Relaxed structures: P63/mmc Dy(10-10) on P-4m2 AlGaAs2(100) [zincblende (110)]

8 cells of Dy(10-10) on 7 of AlGaAs2(100), with [1-21-1] along [012]; the film is strained by −0.1% and −1.4% in the plane and +0.5% along its normal. The learned potential PET-MAD placed the film on the substrate, for up to three pairs of terminations. DFT then relaxed up to 6 Å on each side of the interface, with the rest of the substrate held and the rest of the film rigid, and the same atoms of each slab alone.

The interface (Al42As84Dy64Ga42), relaxed in r2SCAN+rVV10:
232
Lattice="3.9959 11.3438 0 -11.9877 5.6719 0 0 0 48" pbc="T T F"
As -0.009 1.241 6.705
As -8.001 6.913 6.705
As -4.005 6.913 6.705
As -0.009 6.913 6.705
As -8.001 12.585 6.705
As -4.005 12.585 6.705
As -0.009 12.585 6.705
Al -2.006 2.427 7.363
Al -9.998 8.099 7.363
Al -6.002 8.099 7.363
Al -2.006 8.099 7.363
Al 1.989 8.099 7.363
Al -6.002 13.771 7.363
Al -2.006 13.771 7.363
Ga 0 0.022 8.853
As -5.995 4.26 8.945
As -1.999 4.26 8.945
Ga -7.992 5.694 8.853
Ga -3.996 5.694 8.853
Ga 0 5.694 8.853
As -9.991 9.932 8.945
As -5.995 9.932 8.945
As -1.999 9.932 8.945
As 1.997 9.932 8.945
Ga -7.992 11.366 8.853
Ga -3.996 11.366 8.853
Ga 0 11.366 8.853
As -5.995 15.604 8.945
As -0.003 1.405 10.919
Al -2 2.828 10.945
As -7.995 7.076 10.919
As -3.999 7.076 10.919
As -0.003 7.076 10.919
Al -9.992 8.499 10.945
Al -5.996 8.499 10.945
Al -2 8.499 10.945
Al 1.996 8.5 10.945
As -7.995 12.748 10.919
As -3.999 12.748 10.919
As -0.003 12.748 10.919
Al -5.996 14.171 10.945
Al -2 14.171 10.945
Ga 0 0 12.93
As -5.994 4.251 12.93
As -1.998 4.251 12.93
Ga -7.992 5.672 12.93
Ga -3.996 5.672 12.93
Ga 0 5.672 12.93
As -9.99 9.923 12.93
As -5.994 9.923 12.93
As -1.998 9.923 12.93
As 1.998 9.923 12.93
Ga -7.992 11.344 12.93
Ga -3.996 11.344 12.93
Ga 0 11.344 12.93
As -5.994 15.595 12.93
As 0 1.421 14.928
Al -5.994 2.836 14.928
Al -1.998 2.836 14.928
As -7.992 7.093 14.928
As -3.996 7.093 14.928
As 0 7.093 14.928
Al -9.99 8.508 14.928
Al -5.994 8.508 14.928
Al -1.998 8.508 14.928
Al 1.998 8.508 14.928
As -7.992 12.765 14.928
As -3.996 12.765 14.928
As 0 12.765 14.928
Al -5.994 14.18 14.928
Ga 0 0 16.926
As -5.994 4.251 16.926
As -1.998 4.251 16.926
Ga -7.992 5.672 16.926
Ga -3.996 5.672 16.926
Ga 0 5.672 16.926
As -9.99 9.923 16.926
As -5.994 9.923 16.926
As -1.998 9.923 16.926
As 1.998 9.923 16.926
Ga -7.992 11.344 16.926
Ga -3.996 11.344 16.926
Ga 0 11.344 16.926
As -5.994 15.595 16.926
As 0 1.421 18.924
Al -5.994 2.836 18.924
Al -1.998 2.836 18.924
As -7.992 7.093 18.924
As -3.996 7.093 18.924
As 0 7.093 18.924
Al -9.99 8.508 18.924
Al -5.994 8.508 18.924
Al -1.998 8.508 18.924
Al 1.998 8.508 18.924
As -7.992 12.765 18.924
As -3.996 12.765 18.924
As 0 12.765 18.924
Al -5.994 14.18 18.924
Ga 0 0 20.922
As -5.994 4.251 20.922
As -1.998 4.251 20.922
Ga -7.992 5.672 20.922
Ga -3.996 5.672 20.922
Ga 0 5.672 20.922
As -9.99 9.923 20.922
As -5.994 9.923 20.922
As -1.998 9.923 20.922
As 1.998 9.923 20.922
Ga -7.992 11.344 20.922
Ga -3.996 11.344 20.922
Ga 0 11.344 20.922
As -5.994 15.595 20.922
As 0 1.421 22.92
Al -5.994 2.836 22.92
Al -1.998 2.836 22.92
As -7.992 7.093 22.92
As -3.996 7.093 22.92
As 0 7.093 22.92
Al -9.99 8.508 22.92
Al -5.994 8.508 22.92
Al -1.998 8.508 22.92
Al 1.998 8.508 22.92
As -7.992 12.765 22.92
As -3.996 12.765 22.92
As 0 12.765 22.92
Al -5.994 14.18 22.92
As -1.959 4.238 24.904
As -5.976 4.323 24.855
Ga -7.989 5.681 24.882
Ga -3.944 5.67 24.917
Ga 0.004 5.671 24.908
As -10.002 9.92 24.931
As -1.99 9.886 24.941
As -5.971 9.979 24.869
Ga -0.003 11.32 24.908
Ga -3.948 11.357 24.916
As -6.003 15.62 24.939
As 1.979 9.878 24.976
Ga 3.969 11.335 24.968
Ga -8.013 11.357 24.977
As -7.913 7.249 26.733
Al -6.009 2.938 26.825
As 0.041 12.906 26.79
Al -5.981 14.077 26.832
Al -1.877 2.899 26.934
Al -10.054 8.475 26.913
Al -5.828 8.566 26.874
As -3.929 12.765 26.899
As -0.111 6.933 26.997
As -3.963 6.953 26.98
Al -2.029 8.46 26.95
Al 1.721 8.498 27.012
As 0.014 1.275 27.085
As -8.067 12.775 27.142
Ga -5.061 10.281 28.511
Ga -7.596 6.098 28.825
As -2.315 10.099 28.816
As -10.098 9.746 28.943
Ga -0.598 12.002 28.938
As -6.04 4.128 29.016
As 1.009 9.843 29.136
As -1.978 3.868 29.195
Ga -3.938 5.69 29.19
Ga -0.04 5.772 29.229
As -5.653 14.423 29.275
Ga -6.688 12.041 29.377
Ga -10.915 6.271 29.462
Dy -8.388 14.684 29.53
Dy -1.785 1.007 29.685
As -6.038 8.2 29.764
Dy -3.532 12.556 29.84
Dy -8.713 7.941 30.745
Dy -3.324 8.392 30.667
Dy -9.251 11.465 30.842
Dy -8.244 4.539 31.119
Dy -4.546 2.971 31.203
Dy 0.301 7.986 31.332
Dy 0.202 3.313 31.375
Dy -2.062 5.533 31.553
Dy -0.904 11.001 31.642
Dy -5.534 6.326 31.82
Dy -6.136 10.142 31.757
Dy -6.47 13.46 32.008
Dy -11.331 5.688 32.093
Dy -3.54 13.864 33.611
Dy 2.71 7.851 33.774
Dy -8.926 9.777 33.786
Dy -3.481 10.524 33.809
Dy 1.914 11.209 33.794
Dy -2.36 3.255 33.858
Dy -8.335 6.306 33.893
Dy -3.019 7.151 33.994
Dy 0.127 5.588 34.622
Dy -0.43 9.076 34.737
Dy -5.352 4.76 34.79
Dy 0.605 1.955 34.884
Dy -5.915 8.37 34.858
Dy -6.436 11.895 34.934
Dy -0.841 12.549 34.903
Dy -6.694 15.388 34.9
Dy -2.12 1.643 36.931
Dy -8.114 4.479 36.931
Dy -2.619 5.188 36.931
Dy -8.613 8.024 36.931
Dy -3.119 8.733 36.931
Dy 2.376 9.442 36.931
Dy -9.113 11.569 36.931
Dy -3.618 12.278 36.931
Dy -5.118 3.064 38.032
Dy 0.376 3.773 38.032
Dy -11.112 5.9 38.032
Dy -5.618 6.609 38.032
Dy -0.123 7.318 38.032
Dy -6.117 10.153 38.032
Dy -0.623 10.863 38.032
Dy -6.616 13.698 38.032
Dy -2.37 3.41 40.005
Dy -8.364 6.246 40.005
Dy -2.869 6.955 40.005
Dy 2.625 7.664 40.005
Dy -8.863 9.791 40.005
Dy -3.369 10.5 40.005
Dy 2.125 11.209 40.005
Dy -3.868 14.045 40.005
Dy 0.625 1.996 41.143
Dy -5.369 4.832 41.143
Dy 0.126 5.541 41.143
Dy -5.868 8.377 41.143
Dy -0.374 9.086 41.143
Dy -6.368 11.922 41.143
Dy -0.873 12.631 41.143
Dy -6.867 15.467 41.143

The strained slab of P63/mmc Dy(10-10) alone (Dy64), relaxed in r2SCAN+rVV10:
64
Lattice="3.9959 11.3438 0 -11.9877 5.6719 0 0 0 24" pbc="T T F"
Dy -2.107 1.662 6.84
Dy -8.097 4.498 6.84
Dy -2.605 5.207 6.84
Dy -8.596 8.043 6.839
Dy -3.104 8.752 6.84
Dy 2.389 9.46 6.839
Dy -9.098 11.588 6.84
Dy -3.602 12.297 6.84
Dy 0.393 3.788 7.95
Dy -11.095 5.916 7.949
Dy -6.6 13.715 7.95
Dy -5.102 3.08 7.952
Dy -5.601 6.625 7.952
Dy -0.107 7.333 7.951
Dy -6.1 10.17 7.951
Dy -0.606 10.878 7.952
Dy -8.348 6.271 9.85
Dy 2.641 7.689 9.85
Dy -8.848 9.815 9.85
Dy -2.354 3.435 9.85
Dy -2.854 6.979 9.851
Dy -3.353 10.525 9.85
Dy 2.142 11.233 9.85
Dy -3.853 14.069 9.85
Dy 0.643 2.017 10.946
Dy -5.352 4.853 10.946
Dy 0.144 5.561 10.946
Dy -5.851 8.398 10.946
Dy -0.356 9.106 10.946
Dy -6.351 11.943 10.946
Dy -0.855 12.652 10.946
Dy -6.849 15.488 10.946
Dy -2.103 1.662 13.076
Dy -8.097 4.498 13.076
Dy -2.603 5.207 13.076
Dy -8.597 8.043 13.076
Dy -3.102 8.752 13.076
Dy 2.392 9.46 13.076
Dy -9.096 11.587 13.076
Dy -3.602 12.296 13.076
Dy -5.102 3.082 14.177
Dy 0.393 3.791 14.177
Dy -11.096 5.918 14.177
Dy -5.601 6.627 14.177
Dy -0.107 7.336 14.177
Dy -6.101 10.172 14.177
Dy -0.606 10.881 14.177
Dy -6.6 13.717 14.177
Dy -2.354 3.429 16.151
Dy -8.348 6.265 16.151
Dy -2.853 6.974 16.151
Dy 2.641 7.683 16.151
Dy -8.847 9.81 16.151
Dy -3.353 10.519 16.151
Dy 2.142 11.228 16.151
Dy -3.852 14.064 16.151
Dy 0.642 2.015 17.289
Dy -5.352 4.851 17.289
Dy 0.142 5.56 17.289
Dy -5.852 8.396 17.289
Dy -0.357 9.105 17.289
Dy -6.351 11.941 17.289
Dy -0.857 12.65 17.289
Dy -6.851 15.486 17.289

The interface (Al42As84Dy64Ga42), relaxed in r2SCAN+rVV10:
232
Lattice="3.9959 11.3438 0 -11.9877 5.6719 0 0 0 48" pbc="T T F"
As -5.997 4.082 6.678
As -2.001 4.082 6.678
As -9.993 9.754 6.678
As -5.997 9.754 6.678
As -2.001 9.754 6.678
As 1.995 9.754 6.678
As -5.997 15.426 6.678
Ga -7.995 5.254 7.37
Ga -3.999 5.254 7.37
Ga -0.003 5.254 7.37
Ga -7.995 10.925 7.37
Ga -3.999 10.926 7.37
Ga -0.003 10.926 7.37
Ga -7.995 16.597 7.37
Al -5.994 2.847 8.809
Al -1.998 2.846 8.809
Al -9.99 8.518 8.809
Al -5.994 8.518 8.809
Al -1.998 8.518 8.809
Al 1.998 8.518 8.809
Al -5.994 14.19 8.809
As -0.002 1.431 8.927
As -7.994 7.103 8.927
As -3.998 7.103 8.927
As -0.002 7.103 8.927
As -7.994 12.775 8.927
As -3.998 12.775 8.927
As -0.002 12.775 8.927
As -5.991 4.216 10.882
As -1.995 4.216 10.882
Ga -7.988 5.654 10.925
Ga -3.992 5.654 10.925
Ga 0.004 5.654 10.925
As -9.987 9.888 10.882
As -5.991 9.888 10.882
As -1.995 9.888 10.882
As 2.001 9.888 10.882
Ga -7.988 11.325 10.925
Ga -3.992 11.325 10.925
Ga 0.004 11.325 10.925
As -5.991 15.56 10.882
Ga -7.988 16.997 10.925
As 0 1.421 12.903
Al -5.994 2.836 12.903
Al -1.998 2.836 12.903
As -7.992 7.093 12.903
As -3.996 7.093 12.903
As 0 7.093 12.903
Al -9.99 8.508 12.903
Al -5.994 8.508 12.903
Al -1.998 8.508 12.903
Al 1.998 8.508 12.903
As -7.992 12.765 12.903
As -3.996 12.765 12.903
As 0 12.765 12.903
Al -5.994 14.18 12.903
Ga 0 0 14.901
As -5.994 4.251 14.901
As -1.998 4.251 14.901
Ga -7.992 5.672 14.901
Ga -3.996 5.672 14.901
Ga 0 5.672 14.901
As -9.99 9.923 14.901
As -5.994 9.923 14.901
As -1.998 9.923 14.901
As 1.998 9.923 14.901
Ga -7.992 11.344 14.901
Ga -3.996 11.344 14.901
Ga 0 11.344 14.901
As -5.994 15.595 14.901
As 0 1.421 16.899
Al -5.994 2.836 16.899
Al -1.998 2.836 16.899
As -7.992 7.093 16.899
As -3.996 7.093 16.899
As 0 7.093 16.899
Al -9.99 8.508 16.899
Al -5.994 8.508 16.899
Al -1.998 8.508 16.899
Al 1.998 8.508 16.899
As -7.992 12.765 16.899
As -3.996 12.765 16.899
As 0 12.765 16.899
Al -5.994 14.18 16.899
Ga 0 0 18.897
As -5.994 4.251 18.897
As -1.998 4.251 18.897
Ga -7.992 5.672 18.897
Ga -3.996 5.672 18.897
Ga 0 5.672 18.897
As -9.99 9.923 18.897
As -5.994 9.923 18.897
As -1.998 9.923 18.897
As 1.998 9.923 18.897
Ga -7.992 11.344 18.897
Ga -3.996 11.344 18.897
Ga 0 11.344 18.897
As -5.994 15.595 18.897
As 0 1.421 20.895
Al -5.994 2.836 20.895
Al -1.998 2.836 20.895
As -7.992 7.093 20.895
As -3.996 7.093 20.895
As 0 7.093 20.895
Al -9.99 8.508 20.895
Al -5.994 8.508 20.895
Al -1.998 8.508 20.895
Al 1.998 8.508 20.895
As -7.992 12.765 20.895
As -3.996 12.765 20.895
As 0 12.765 20.895
Al -5.994 14.18 20.895
Ga 0 0 22.893
As -5.994 4.251 22.893
As -1.998 4.251 22.893
Ga -7.992 5.672 22.893
Ga -3.996 5.672 22.893
Ga 0 5.672 22.893
As -9.99 9.923 22.893
As -5.994 9.923 22.893
As -1.998 9.923 22.893
As 1.998 9.923 22.893
Ga -7.992 11.344 22.893
Ga -3.996 11.344 22.893
Ga 0 11.344 22.893
As -5.994 15.595 22.893
Al 1.987 8.427 24.839
Al -2.022 8.457 24.839
As 0.058 12.809 24.844
As -3.996 12.858 24.836
As 0.022 1.39 24.921
Al -1.933 2.846 24.909
Al -5.949 2.861 24.892
As -4.005 7.045 24.909
As -8.012 7.131 24.854
As -0.025 7.05 24.904
Al -10.008 8.541 24.935
Al -5.984 8.518 24.931
Al -6.012 14.214 24.908
As -7.971 12.722 24.959
As -2.048 10.076 26.63
As 1.954 9.808 26.837
Ga -0.005 11.342 26.769
Ga -4.062 11.458 26.808
As -5.989 4.262 26.888
Ga -3.864 5.574 26.888
Ga -7.963 11.2 26.939
Ga 3.934 11.24 26.869
As -1.899 4.118 27.022
Ga 0.002 5.727 26.977
Ga -7.919 5.958 27.018
As -10.001 9.842 27.031
As -5.901 9.842 27.023
As -5.953 15.616 26.964
Al -6.055 7.296 28.353
As -3.615 7.214 28.824
Al 2.224 8.35 28.799
Al -1.984 9.157 28.818
As -0.289 12.596 28.841
Al -6.301 14.018 28.849
Al -6.098 2.947 29.011
As -0.187 7.271 28.972
Al -8.378 7.994 28.973
As -4.142 12.672 29.014
As -0.558 0.858 29.073
Al -2.258 2.835 29.179
As -8.094 12.18 29.256
Dy 0.956 3.424 29.612
As -7.286 5.437 29.73
Dy -10.011 5.533 29.735
Dy -5.147 9.659 29.957
Dy 0.638 10.32 30.357
Dy -4.688 5.468 30.693
Dy 1.425 6.809 31.207
Dy -2.499 11.443 31.218
Dy -5.913 12.758 31.436
Dy -8.291 14.944 31.423
Dy -4.123 2.375 31.47
Dy -2.066 8.045 31.525
Dy -8.177 10.382 31.571
Dy -1.556 4.666 31.659
Dy -0.886 1.354 31.796
Dy -7.346 3.58 31.786
Dy -7.436 7.283 31.812
Dy -5.184 10.729 33.522
Dy 1.136 4.542 33.641
Dy -10.203 6.877 33.691
Dy 0.638 8.457 33.717
Dy 0.236 11.686 33.73
Dy -4.677 7.526 33.752
Dy -5.813 14.924 33.847
Dy -4.328 4.23 33.891
Dy -8.269 12.562 34.4
Dy -2.817 13.174 34.605
Dy -1.688 6.244 34.7
Dy 3.188 10.483 34.729
Dy -1.365 2.674 34.784
Dy -7.273 5.464 34.815
Dy -7.77 9.011 34.848
Dy -2.275 9.706 34.767
Dy -4.026 2.268 36.823
Dy -10.02 5.104 36.823
Dy -4.525 5.812 36.823
Dy 0.969 6.521 36.823
Dy -10.519 8.649 36.823
Dy -5.025 9.357 36.823
Dy 0.469 10.066 36.823
Dy -5.524 12.902 36.823
Dy -1.03 0.852 37.924
Dy -7.024 3.688 37.924
Dy -1.53 4.397 37.924
Dy -7.524 7.233 37.924
Dy -2.03 7.942 37.924
Dy -8.023 10.778 37.924
Dy -2.529 11.487 37.924
Dy -8.523 14.323 37.924
Dy -4.276 4.035 39.897
Dy 1.218 4.744 39.897
Dy -10.27 6.871 39.897
Dy -4.776 7.58 39.897
Dy 0.719 8.289 39.897
Dy -5.275 11.125 39.897
Dy 0.219 11.834 39.897
Dy -5.775 14.67 39.897
Dy -1.281 2.621 41.035
Dy -7.275 5.457 41.035
Dy -1.78 6.166 41.035
Dy -7.774 9.002 41.035
Dy -2.28 9.711 41.035
Dy 3.214 10.42 41.035
Dy -8.274 12.547 41.035
Dy -2.779 13.256 41.035
